Relaxed structures from a DFT study of an N dangling bond (backed by two Si) near the interface of Si3N4 on the polar faces of GaN

They can include metastable forms and reference structures, such as a clean host or a free molecule. Learned potentials proposed many of the starting structures, and made any amorphous part.

A reaction's end (Ga75H22N146Si50, net moment 1 μB), relaxed in r2SCAN:
293
Lattice="11.4786 0 0 -0.4415 11.4701 0 -0.2932 -0.2245 23.9293" pbc="T T T"
H 7.239 10.299 0.01
N 10.175 1.221 0.422
N 0.038 6.633 0.526
N 9.18 4.408 0.672
N 6.986 1.966 0.774
N 3.831 2.716 0.827
N 0.756 3.571 0.826
N 6.131 4.982 0.754
N 3.06 5.778 0.841
N 2.171 8.861 0.81
N 10.539 9.638 0.763
N 4.296 11.09 0.771
N 1.687 0.444 0.853
N 8.3 7.36 0.91
N 5.263 8.078 0.879
N 7.415 10.402 0.998
Ga 8.726 2.505 1.25
Ga 10.13 7.832 1.338
Ga 9.225 10.974 1.315
Ga 6.542 0.278 1.447
Ga 0.328 1.743 1.398
Ga 5.701 3.18 1.407
Ga 10.94 4.89 1.415
Ga 4.752 6.262 1.41
Ga 1.784 7.023 1.358
Ga 0.824 10.114 1.408
Ga 3.452 0.926 1.488
Ga 2.579 4.098 1.462
Ga 7.845 5.565 1.454
Ga 3.925 9.332 1.489
Ga 6.996 8.614 1.554
N 0.363 1.734 3.329
N 8.793 2.507 3.263
N 10.966 4.832 3.333
N 1.692 7.097 3.338
N 10.108 7.853 3.298
N 0.818 10.144 3.337
N 9.218 10.94 3.289
N 6.528 0.201 3.394
N 3.46 0.947 3.399
N 5.65 3.26 3.36
N 2.567 4.006 3.398
N 7.873 5.554 3.371
N 4.812 6.318 3.375
N 3.908 9.367 3.402
N 6.999 8.615 3.454
Ga 1.679 0.455 4.025
Ga 10.08 1.237 3.995
Ga 7.011 2 3.968
Ga 3.9 2.747 4.034
Ga 0.802 3.519 4.005
Ga 9.207 4.271 3.984
Ga 6.102 5.033 4.019
Ga 3.023 5.813 3.986
Ga -0.054 6.604 4.013
Ga 8.351 7.339 4.015
Ga 2.125 8.862 4.021
Ga 10.523 9.649 3.976
Ga 7.453 10.428 4.009
Ga 5.23 8.082 4.057
Ga 4.348 11.153 4.061
N 7.005 1.989 5.932
N 9.214 4.277 5.933
N 3.021 5.806 5.945
N 10.534 9.65 5.93
N 1.688 0.459 5.97
N 10.095 1.226 5.952
N 3.901 2.744 5.976
N 0.81 3.509 5.953
N 6.114 5.035 5.958
N -0.065 6.584 5.956
N 8.343 7.347 5.953
N 5.225 8.098 5.987
N 2.128 8.88 5.962
N 7.454 10.416 5.957
N 4.341 11.163 5.996
Ga 6.561 0.21 6.604
Ga 3.449 0.969 6.633
Ga 0.376 1.735 6.636
Ga 8.763 2.495 6.588
Ga 5.674 3.247 6.596
Ga 2.576 4.026 6.605
Ga 10.978 4.791 6.592
Ga 7.884 5.556 6.565
Ga 4.783 6.302 6.601
Ga 1.71 7.087 6.594
Ga 10.103 7.878 6.6
Ga 7.004 8.626 6.578
Ga 3.894 9.372 6.614
Ga 0.808 10.15 6.633
Ga 9.216 10.913 6.611
N 8.759 2.498 8.539
N 5.666 3.239 8.545
N 10.993 4.792 8.543
N 7.88 5.568 8.501
N 4.788 6.291 8.546
N 1.718 7.091 8.534
N 10.11 7.907 8.548
N 6.997 8.628 8.52
N 6.547 0.195 8.563
N 3.446 0.97 8.583
N 0.39 1.729 8.604
N 2.578 4.02 8.561
N 3.892 9.359 8.551
N 0.819 10.152 8.599
N 9.216 10.911 8.569
Ga 9.205 4.302 9.128
Ga -0.054 6.603 9.138
Ga 8.336 7.356 9.121
Ga 5.235 8.084 9.141
Ga 10.086 1.228 9.199
Ga 6.993 1.98 9.19
Ga 3.898 2.754 9.222
Ga 0.833 3.517 9.246
Ga 6.129 5.02 9.157
Ga 3.013 5.803 9.199
Ga 2.135 8.86 9.226
Ga 7.445 10.398 9.187
Ga 4.319 11.142 9.179
Ga 1.708 0.446 9.294
Ga 10.546 9.681 9.287
N 8.347 7.377 11.036
N 10.066 1.242 11.139
N 9.199 4.34 11.052
N 6.144 4.987 11.107
N 3.006 5.802 11.145
N -0.057 6.635 11.058
N 5.248 8.048 11.077
N 4.278 11.094 11.115
N 6.994 1.96 11.158
N 3.899 2.759 11.178
N 0.829 3.528 11.243
N 2.149 8.832 11.182
N 7.434 10.393 11.155
N 1.726 0.433 11.284
N 10.559 9.744 11.32
Ga 6.481 0.151 11.711
Ga 8.775 2.564 11.697
Ga 10.961 4.868 11.651
Ga 7.873 5.623 11.713
Ga 4.798 6.252 11.702
Ga 10.094 7.899 11.73
Ga 7.001 8.588 11.702
Ga 5.674 3.221 11.775
Ga 1.677 7.05 11.815
Ga 3.934 9.282 11.752
Ga 3.502 0.968 11.863
Ga 0.35 1.714 11.858
Ga 2.603 4.054 11.923
Ga 9.13 10.998 11.869
Ga 0.931 10.103 12.011
H 0.199 1.53 13.396
N 6.1 -0.032 13.54
H 3.843 1.144 13.46
N 8.941 2.947 13.55
N 10.793 5.196 13.585
N 8.081 5.773 13.632
N 5.011 6.096 13.599
N 9.999 7.816 13.629
N 6.984 8.277 13.593
N 1.404 7.119 13.74
N 4.061 8.672 13.745
N 2.952 4.266 13.799
N 9.019 -0.01 13.936
N 5.58 3.133 13.86
H -0.014 4.531 14
N 1.577 9.807 13.96
H 6.551 3.373 14.091
Si 9.148 4.568 14.079
Si 8.402 7.414 14.144
H 4.267 9.611 14.123
Si 5.497 7.602 14.191
Si 4.56 4.64 14.349
Si -0.217 6.831 14.26
H 0.443 2.656 14.443
Si 5.564 1.308 14.543
Si 2.388 8.326 14.478
H 9.318 10.961 14.479
Si 6.953 11.166 14.615
Si 8.82 1.707 14.707
N 0.55 3.388 15.152
Si 0.897 10.588 15.246
N 7.235 1.364 15.265
Si 2.175 3.893 15.263
N 1.518 0.796 15.499
N 9.201 4.321 15.748
N 10.671 10.632 15.668
N 3.367 2.723 15.846
N 4.645 0.435 15.899
N 10.087 1.826 15.906
N 5.695 7.635 15.904
N 8.47 7.851 15.853
N 6.587 10.162 15.925
N -0.385 6.779 16.012
N 4.713 4.819 16.083
Si 10.61 3.449 16.167
N 2.805 8.029 16.17
Si -0.108 0.795 16.265
Si 3.018 1.161 16.275
H 9.047 5.114 16.357
N 1.956 5.24 16.397
Si 7.038 8.576 16.435
Si 9.807 7.574 16.89
Si 4.378 7.914 16.898
N 1.29 10.022 16.893
Si 5.267 10.85 16.909
H 6.412 2.032 17.043
Si 4.542 3.326 16.971
Si 0.502 5.74 17.145
Si 3.453 5.379 17.197
Si -0.364 10.188 17.288
N 4.25 9.563 17.532
N 11.073 4.197 17.609
Si 2.513 9.156 17.592
N 5.697 2.341 17.709
H 6.809 6.037 17.834
N 2.591 1.337 17.926
N 10.305 8.905 17.933
N -0.147 0.306 17.99
N 9.397 6.425 18.083
N 4.067 6.683 18.098
N 7.088 8.752 18.149
N 6.856 0.105 18.166
N 3.504 3.987 18.195
H 2.03 0.602 18.329
H 8.747 2.13 18.612
N 0.606 6.734 18.583
Si 7.927 5.982 18.788
Si 2.673 2.719 18.927
Si 7.372 10.345 18.871
Si 10.058 3.876 19.042
Si 5.923 1.261 19.14
N 9.634 2.194 19.108
N 8.353 4.416 19.329
N 2.111 8.836 19.328
Si 10.355 0.673 19.396
Si 10.567 6.5 19.365
N 8.978 10.658 19.495
Si 10.111 9.283 19.633
Si 6.503 8.113 19.714
Si 4.278 6.265 19.818
Si 1.608 7.254 19.931
N 4.979 -0.072 19.95
N 1.298 3.019 19.958
N 3.797 2.293 20.131
N 10.926 4.964 20.07
N 5.428 4.892 20.161
N 7.5 6.85 20.245
N 2.566 5.846 20.265
N 9.904 7.76 20.312
N 4.895 7.912 20.27
N 6.639 9.743 20.312
N 6.395 2.464 20.36
Si 7.113 4.029 20.427
N 2.138 0.305 20.505
Si 1.124 4.646 20.601
N -0.027 9.878 20.588
Si 1.718 10.048 20.567
Si 4.894 3.359 20.743
Si 3.771 0.729 20.788
Si 4.784 9.726 20.794
Si 1.121 1.592 21.025
N 10.985 0.928 21.11
H -0.388 10.701 21.087
Si 8.699 7.364 21.463
H 0.164 8.215 21.512
N 0.711 7.355 21.552
N 3.137 9.869 21.671
Si 7.266 10.088 21.907
N 8.36 0.282 22.135
N 7.36 4.296 22.165
N 0.78 4.811 22.313
N 8.215 8.744 22.312
N 4.516 3.631 22.405
N 9.55 6.018 22.353
N 5.534 10.138 22.398
H 7.559 0.822 22.487
N 4.055 0.924 22.474
Si 9.802 1.252 22.476
N 1.649 2.249 22.548
N 10.113 3.027 22.506
H 5.489 6.116 22.551
Si -0.157 6.227 22.639
Si 8.963 4.394 22.828
Si 5.787 4.721 22.934
Si 4.06 10.816 22.949
Si 3.435 2.408 23.034
Si 0.363 3.34 23.031
H 1.934 8.622 23.717
H 10.165 9.391 23.67
H 1.433 0.3 23.765
H 7.949 7.29 23.829
H 5.008 7.907 23.788

A reaction's end (Ga75H22N146Si50, net moment 1 μB), relaxed in r2SCAN:
293
Lattice="11.4786 0 0 -0.4415 11.4701 0 -0.2932 -0.2245 23.9293" pbc="T T T"
H 7.272 10.3 0.023
N 10.173 1.223 0.444
N 0.037 6.632 0.546
N 9.195 4.401 0.676
N 7 1.965 0.795
N 3.846 2.718 0.84
N 0.767 3.568 0.836
N 6.139 4.981 0.762
N 2.168 8.864 0.848
N 10.546 9.635 0.817
N 4.308 11.092 0.78
N 1.697 0.439 0.914
N 3.062 5.779 0.864
N 8.31 7.354 0.926
N 5.269 8.08 0.893
N 7.426 10.403 1.014
Ga 8.747 2.494 1.245
Ga 9.239 10.973 1.33
Ga 6.537 0.272 1.444
Ga 0.403 1.689 1.375
Ga 5.701 3.173 1.407
Ga 10.957 4.877 1.418
Ga 4.758 6.263 1.412
Ga 1.79 7.032 1.369
Ga 10.138 7.839 1.357
Ga 0.844 10.178 1.433
Ga 3.394 0.91 1.473
Ga 2.589 4.088 1.466
Ga 7.855 5.558 1.454
Ga 3.922 9.34 1.495
Ga 7.004 8.614 1.558
N 0.356 1.747 3.349
N 8.801 2.504 3.266
N 10.971 4.834 3.338
N 10.109 7.846 3.318
N 9.224 10.939 3.307
N 6.538 0.196 3.399
N 3.485 0.951 3.419
N 5.659 3.261 3.367
N 2.574 4.003 3.408
N 7.88 5.549 3.375
N 4.819 6.317 3.382
N 1.697 7.091 3.354
N 3.914 9.365 3.414
N 0.819 10.123 3.391
N 7.007 8.612 3.462
Ga 1.687 0.457 3.993
Ga 10.093 1.239 3.999
Ga 7.017 1.996 3.957
Ga 3.908 2.739 4.033
Ga 0.807 3.513 4.002
Ga 9.215 4.267 3.98
Ga 6.107 5.03 4.017
Ga 3.029 5.807 3.983
Ga -0.048 6.602 4.019
Ga 8.354 7.333 4.017
Ga 2.129 8.86 4.032
Ga 10.53 9.646 3.988
Ga 7.459 10.428 4.008
Ga 5.234 8.083 4.057
Ga 4.352 11.157 4.061
N 7.009 1.987 5.929
N 9.217 4.274 5.931
N 3.024 5.805 5.947
N 10.529 9.647 5.944
N 1.69 0.46 5.965
N 10.094 1.224 5.96
N 3.904 2.745 5.981
N 0.812 3.512 5.956
N 6.117 5.033 5.958
N -0.064 6.583 5.964
N 8.345 7.344 5.957
N 5.229 8.095 5.99
N 2.133 8.875 5.976
N 7.455 10.414 5.959
N 4.346 11.159 6.003
Ga 6.562 0.209 6.6
Ga 3.448 0.967 6.623
Ga 0.381 1.733 6.627
Ga 8.764 2.493 6.587
Ga 5.676 3.244 6.591
Ga 2.579 4.025 6.602
Ga 10.981 4.789 6.592
Ga 7.886 5.552 6.562
Ga 4.786 6.299 6.598
Ga 1.714 7.085 6.596
Ga 10.104 7.877 6.603
Ga 7.006 8.624 6.576
Ga 3.898 9.371 6.615
Ga 0.811 10.152 6.623
Ga 9.216 10.912 6.613
N 8.758 2.496 8.538
N 5.667 3.236 8.542
N 10.992 4.79 8.542
N 7.88 5.565 8.498
N 4.788 6.288 8.544
N 1.717 7.088 8.536
N 6.996 8.627 8.519
N 6.548 0.194 8.56
N 3.445 0.967 8.578
N 0.389 1.728 8.599
N 2.577 4.019 8.559
N 10.109 7.904 8.551
N 3.892 9.357 8.552
N 0.817 10.149 8.594
N 9.214 10.909 8.572
Ga 9.205 4.3 9.126
Ga -0.055 6.6 9.138
Ga 8.334 7.354 9.119
Ga 5.234 8.082 9.138
Ga 10.086 1.227 9.197
Ga 6.992 1.979 9.188
Ga 3.897 2.751 9.217
Ga 0.833 3.514 9.242
Ga 6.128 5.017 9.154
Ga 3.013 5.8 9.198
Ga 2.133 8.859 9.222
Ga 7.443 10.397 9.188
Ga 4.318 11.141 9.175
Ga 1.707 0.443 9.285
Ga 10.546 9.68 9.285
N 9.196 4.338 11.048
N 8.342 7.375 11.032
N 10.062 1.241 11.136
N 6.139 4.983 11.103
N 3.003 5.801 11.142
N -0.062 6.634 11.056
N 5.242 8.045 11.072
N 4.274 11.093 11.11
N 6.99 1.96 11.155
N 3.894 2.757 11.171
N 0.826 3.526 11.238
N 2.143 8.832 11.178
N 7.428 10.393 11.154
N 1.716 0.428 11.268
N 10.552 9.742 11.317
Ga 6.474 0.154 11.712
Ga 8.771 2.563 11.694
Ga 10.958 4.866 11.65
Ga 7.869 5.62 11.709
Ga 4.795 6.25 11.7
Ga 10.088 7.896 11.729
Ga 6.995 8.585 11.697
Ga 3.929 9.281 11.747
Ga 5.666 3.217 11.774
Ga 1.672 7.049 11.813
Ga 3.489 0.964 11.863
Ga 0.349 1.711 11.854
Ga 2.601 4.052 11.923
Ga 9.124 10.999 11.869
Ga 0.927 10.103 12.01
H 3.768 1.121 13.444
H 0.205 1.522 13.391
N 6.098 -0.012 13.542
N 8.939 2.947 13.545
N 10.788 5.195 13.581
N 8.074 5.766 13.623
N 5.007 6.096 13.596
N 9.988 7.813 13.625
N 6.975 8.275 13.584
N 1.396 7.121 13.734
N 4.053 8.675 13.737
N 2.946 4.271 13.796
N 9.022 -0.012 13.928
N 5.575 3.131 13.862
H -0.02 4.531 14.001
N 1.565 9.809 13.956
H 6.547 3.38 14.085
Si 9.144 4.567 14.077
Si 8.389 7.408 14.137
H 4.258 9.612 14.119
Si 5.488 7.604 14.187
Si -0.225 6.831 14.258
H 0.442 2.658 14.449
Si 4.552 4.644 14.352
Si 2.378 8.329 14.474
H 9.322 10.962 14.479
Si 5.591 1.321 14.567
Si 6.956 11.167 14.612
Si 8.83 1.71 14.705
N 0.547 3.397 15.151
Si 0.887 10.591 15.248
N 7.25 1.366 15.272
Si 2.17 3.902 15.265
N 1.52 0.797 15.501
N 9.198 4.324 15.745
N 10.665 10.642 15.662
N 3.362 2.734 15.845
N 8.447 7.831 15.843
N 4.649 0.452 15.896
N 10.091 1.835 15.899
N 5.684 7.639 15.897
N 6.583 10.163 15.918
N -0.395 6.78 16.006
N 4.704 4.828 16.084
Si 10.609 3.457 16.172
N 2.8 8.031 16.161
Si -0.11 0.8 16.27
Si 3.015 1.172 16.275
H 9.033 5.114 16.355
N 1.949 5.253 16.394
Si 7.029 8.576 16.433
Si 9.787 7.57 16.877
Si 4.371 7.917 16.895
N 1.273 10.009 16.893
Si 5.264 10.858 16.907
Si 4.533 3.336 16.977
H 6.42 2.059 17.056
Si 0.497 5.754 17.148
Si 3.443 5.386 17.2
Si -0.379 10.191 17.291
N 4.24 9.571 17.519
N 11.075 4.208 17.611
Si 2.507 9.156 17.583
N 5.693 2.359 17.713
H 6.813 6.032 17.84
N 2.588 1.344 17.925
N 10.242 8.915 17.888
N -0.152 0.316 17.983
N 9.399 6.43 18.088
N 4.061 6.69 18.099
N 7.073 8.759 18.145
N 6.84 0.114 18.157
N 3.49 3.995 18.196
H 2.025 0.609 18.326
N 0.606 6.767 18.58
H 8.751 2.131 18.699
Si 7.932 5.978 18.794
Si 2.668 2.721 18.937
Si 7.354 10.357 18.866
Si 5.911 1.272 19.142
N 9.667 2.198 19.136
Si 10.075 3.879 19.054
N 8.364 4.415 19.337
N 2.157 8.831 19.337
Si 10.381 0.663 19.422
Si 10.571 6.524 19.366
N 8.955 10.679 19.476
Si 10.074 9.312 19.587
Si 6.506 8.117 19.715
Si 4.279 6.27 19.822
Si 1.608 7.265 19.944
N 4.988 -0.067 19.952
N 1.297 3.017 19.973
N 3.822 2.299 20.115
N 10.939 4.987 20.069
N 5.434 4.899 20.164
N 7.514 6.859 20.243
N 2.563 5.854 20.274
N 9.909 7.797 20.314
N 4.9 7.912 20.273
N 6.64 9.746 20.313
N 0.041 9.888 20.292
N 6.405 2.468 20.363
Si 7.124 4.026 20.435
N 2.165 0.33 20.506
Si 1.127 4.646 20.613
Si 1.731 10.087 20.555
Si 3.793 0.743 20.799
Si 4.901 3.367 20.752
Si 4.786 9.732 20.802
N 11.004 0.881 21.124
Si 1.13 1.573 21.056
Si 8.703 7.374 21.469
H 0.134 8.222 21.505
N 0.704 7.381 21.564
N 3.147 9.878 21.664
Si 7.263 10.086 21.914
N 8.371 0.27 22.148
N 7.372 4.294 22.171
N 0.778 4.826 22.324
N 8.202 8.737 22.326
N 4.521 3.635 22.411
N 9.557 6.023 22.356
N 5.535 10.14 22.405
H 7.576 0.816 22.502
N 4.09 0.938 22.477
Si 9.823 1.224 22.49
N 1.676 2.283 22.543
N 10.135 3.01 22.509
H 0.338 10.214 22.536
H 5.508 6.117 22.561
Si -0.157 6.236 22.654
Si 8.98 4.385 22.828
Si 5.795 4.719 22.941
Si 3.434 2.402 23.048
Si 0.387 3.343 23.042
H 0.642 10.699 23.029
Si 4.058 10.823 22.958
H 10.209 9.407 23.725
H 7.966 7.289 23.845
H 5.014 7.913 23.803
H 1.913 8.653 23.754

A reaction's end (Ga75H22N146Si50, net moment 1 μB), relaxed in r2SCAN:
293
Lattice="11.4786 0 0 -0.4415 11.4701 0 -0.2932 -0.2245 23.9293" pbc="T T T"
H 7.288 10.421 0.073
N 0.005 6.621 0.54
N 9.158 4.393 0.704
N 9.987 1.281 0.797
N 3.795 2.712 0.824
N 0.74 3.535 0.828
N 6.092 4.979 0.761
N 2.115 8.869 0.844
N 10.47 9.663 0.844
N 4.258 11.093 0.784
N 1.618 0.454 0.894
N 6.926 1.986 0.855
N 3.019 5.777 0.864
N 8.267 7.362 0.926
N 5.218 8.081 0.896
N 7.37 10.417 1.076
Ga 8.632 2.533 1.408
Ga 5.627 3.184 1.434
Ga 10.932 4.857 1.417
Ga 4.715 6.264 1.411
Ga 1.749 7.033 1.37
Ga 10.1 7.841 1.353
Ga 0.787 10.194 1.414
Ga 6.475 0.288 1.485
Ga 3.322 0.906 1.464
Ga 0.34 1.689 1.459
Ga 2.542 4.083 1.457
Ga 7.815 5.568 1.451
Ga 3.872 9.342 1.5
Ga 9.165 10.965 1.489
Ga 6.953 8.617 1.558
N 10.936 4.828 3.342
N 10.076 7.846 3.32
N 6.492 0.203 3.437
N 3.437 0.952 3.416
N 0.317 1.748 3.411
N 8.731 2.526 3.38
N 5.604 3.271 3.392
N 2.533 4.004 3.405
N 7.841 5.556 3.377
N 4.782 6.32 3.382
N 1.661 7.091 3.355
N 3.874 9.368 3.418
N 0.777 10.125 3.387
N 9.178 10.929 3.418
N 6.965 8.615 3.468
Ga 1.65 0.45 4.017
Ga 6.951 2.004 4.011
Ga 3.857 2.74 4.043
Ga 0.774 3.521 4.026
Ga 9.177 4.292 4.017
Ga 6.07 5.039 4.026
Ga 2.994 5.807 3.982
Ga -0.082 6.599 4.018
Ga 8.318 7.34 4.018
Ga 2.089 8.862 4.031
Ga 10.505 9.634 4.021
Ga 10.047 1.25 4.053
Ga 5.195 8.084 4.06
Ga 7.401 10.422 4.053
Ga 4.302 11.16 4.072
N 2.999 5.805 5.947
N 1.663 0.457 5.984
N 10.066 1.229 6.003
N 6.971 1.989 5.969
N 3.872 2.745 5.991
N 0.786 3.517 5.975
N 9.193 4.288 5.96
N 6.092 5.037 5.967
N -0.089 6.583 5.965
N 8.32 7.349 5.96
N 5.202 8.097 5.993
N 2.107 8.875 5.978
N 10.509 9.643 5.969
N 7.42 10.414 5.993
N 4.312 11.161 6.012
Ga 6.526 0.209 6.621
Ga 3.421 0.967 6.637
Ga 0.359 1.735 6.643
Ga 8.733 2.502 6.605
Ga 5.641 3.252 6.606
Ga 2.554 4.029 6.612
Ga 10.959 4.795 6.607
Ga 7.858 5.562 6.574
Ga 4.76 6.303 6.601
Ga 1.69 7.084 6.593
Ga 10.081 7.873 6.613
Ga 6.979 8.621 6.588
Ga 3.872 9.37 6.617
Ga 0.79 10.15 6.639
Ga 9.191 10.909 6.628
N 7.865 5.571 8.506
N 4.776 6.291 8.546
N 1.705 7.086 8.532
N 6.986 8.624 8.527
N 6.529 0.193 8.575
N 3.432 0.968 8.588
N 0.379 1.73 8.611
N 8.742 2.502 8.552
N 5.649 3.242 8.552
N 2.565 4.021 8.565
N 10.981 4.792 8.553
N 10.097 7.902 8.559
N 3.882 9.357 8.552
N 0.807 10.149 8.605
N 9.202 10.908 8.583
Ga 9.192 4.308 9.129
Ga -0.063 6.602 9.142
Ga 8.324 7.355 9.129
Ga 5.224 8.083 9.141
Ga 10.073 1.229 9.196
Ga 6.976 1.98 9.189
Ga 3.883 2.752 9.223
Ga 0.823 3.516 9.248
Ga 6.116 5.021 9.159
Ga 3.003 5.802 9.197
Ga 2.127 8.854 9.218
Ga 7.43 10.396 9.19
Ga 4.302 11.14 9.184
Ga 1.696 0.444 9.294
Ga 10.535 9.678 9.289
N 9.196 4.348 11.048
N 8.348 7.376 11.041
N 10.059 1.244 11.132
N 6.143 4.985 11.105
N 3.009 5.801 11.139
N -0.057 6.634 11.059
N 5.252 8.049 11.073
N 4.27 11.091 11.116
N 6.986 1.957 11.15
N 3.893 2.755 11.173
N 0.829 3.529 11.242
N 2.153 8.821 11.165
N 7.428 10.392 11.15
N 1.716 0.43 11.276
N 10.555 9.741 11.316
Ga 10.959 4.867 11.647
Ga 6.475 0.15 11.707
Ga 8.766 2.569 11.675
Ga 7.869 5.624 11.72
Ga 4.801 6.257 11.694
Ga 10.096 7.897 11.731
Ga 7.004 8.589 11.701
Ga 3.935 9.279 11.749
Ga 0.344 1.713 11.849
Ga 5.667 3.216 11.766
Ga 1.68 7.045 11.807
Ga 3.491 0.964 11.87
Ga 2.608 4.054 11.918
Ga 9.124 11 11.86
Ga 0.94 10.093 11.987
H 3.797 1.131 13.445
H 0.18 1.541 13.385
N 6.11 -0.026 13.536
N 8.923 2.961 13.519
N 10.803 5.189 13.579
N 8.094 5.778 13.636
N 5.045 6.106 13.58
N 10.021 7.81 13.628
N 7.013 8.29 13.592
N 1.424 7.101 13.733
N 4.096 8.66 13.733
N 5.606 3.131 13.844
N 2.983 4.285 13.783
N 9.03 -0.019 13.892
N 1.654 9.783 13.892
H 0.001 4.528 13.989
H 6.583 3.373 14.051
Si 9.156 4.567 14.073
Si 8.424 7.419 14.147
H 4.284 9.602 14.113
Si 5.53 7.607 14.188
Si 4.595 4.652 14.325
Si -0.197 6.822 14.255
H 0.495 2.69 14.406
H 9.345 10.955 14.423
Si 2.426 8.301 14.459
Si 5.619 1.319 14.553
Si 6.974 11.156 14.599
Si 8.842 1.707 14.658
N 0.601 3.397 15.139
N 7.277 1.36 15.248
Si 0.98 10.577 15.164
Si 2.222 3.911 15.255
N 1.597 0.79 15.393
N 10.741 10.608 15.506
N 9.229 4.306 15.739
N 10.146 1.826 15.789
N 3.425 2.749 15.823
N 4.685 0.456 15.885
N 5.722 7.647 15.899
N 8.493 7.849 15.856
N 6.618 10.17 15.923
N 4.766 4.85 16.048
N -0.356 6.769 16.004
Si -0.05 0.783 16.087
Si 10.647 3.439 16.141
Si 3.06 1.182 16.225
N 2.835 8.017 16.155
H 9.075 5.098 16.349
N 2.005 5.245 16.399
Si 7.064 8.586 16.441
N 1.317 10.015 16.819
Si 4.625 3.355 16.929
Si 9.837 7.567 16.883
Si 4.405 7.932 16.894
Si 5.294 10.867 16.909
H 6.52 2.069 17.061
Si 0.546 5.743 17.14
Si 3.514 5.4 17.176
Si -0.351 10.182 17.152
N 4.256 9.581 17.508
N -0.361 4.199 17.579
Si 2.523 9.167 17.567
N 5.772 2.381 17.684
N -0.121 0.314 17.774
H 6.855 6.025 17.826
N 2.595 1.37 17.861
N 10.341 8.925 17.885
N 9.437 6.429 18.09
N 4.11 6.699 18.096
N 6.835 0.119 18.168
N 3.611 4.014 18.168
N 7.096 8.771 18.154
H 2.043 0.64 18.283
N 0.642 6.749 18.573
Si 7.963 5.988 18.793
N 9.641 2.23 18.935
Si 2.803 2.733 18.869
Si 7.376 10.377 18.875
Si 10.091 3.906 18.99
Si 10.408 0.705 19.133
Si 5.882 1.3 19.143
H 8.655 2.192 19.173
N 2.1 8.87 19.316
N 8.404 4.441 19.369
Si 10.609 6.513 19.374
N 9.008 10.714 19.383
Si 10.12 9.33 19.584
Si 6.544 8.132 19.72
Si 4.316 6.277 19.819
N 1.523 3.111 19.947
Si 1.631 7.281 19.929
N 5.04 -0.139 19.972
N 4.023 2.199 19.965
N 10.989 4.959 20.043
N 5.467 4.89 20.172
N 7.529 6.854 20.24
N 2.607 5.891 20.281
N 9.924 7.801 20.299
N 4.933 7.919 20.27
N 6.711 9.746 20.344
N 2.231 0.332 20.449
N 6.494 2.464 20.372
Si 7.151 4.056 20.451
N 11.152 1.079 20.625
Si 1.198 4.679 20.61
N -0.035 9.969 20.564
Si 1.734 10.088 20.561
Si 4.961 3.338 20.742
Si 3.855 0.693 20.785
Si 4.8 9.7 20.817
Si 1.243 1.658 20.903
H -0.433 10.687 21.174
Si 8.725 7.344 21.466
H 0.144 8.19 21.521
N 0.705 7.34 21.552
N 3.128 9.857 21.678
Si 7.262 10.029 21.98
N 7.357 4.292 22.195
N 8.349 0.2 22.302
H 7.532 0.817 22.289
N 0.76 4.766 22.315
N 9.562 5.958 22.333
N 4.497 3.607 22.377
N 8.218 8.683 22.361
N 5.518 10.077 22.428
N 4.112 0.926 22.461
N 1.678 2.247 22.483
N 10.112 2.862 22.593
H 5.466 6.099 22.553
Si -0.162 6.188 22.647
H 10.922 0.219 22.788
Si 9.742 1.081 22.934
Si 8.965 4.319 22.856
Si 5.764 4.706 22.94
Si 3.414 2.375 23.033
Si 0.366 3.262 23.025
Si 4.043 10.798 22.964
H 7.928 7.313 23.844
H 4.967 7.922 23.806
H 1.878 8.649 23.751
H 10.076 9.46 23.755
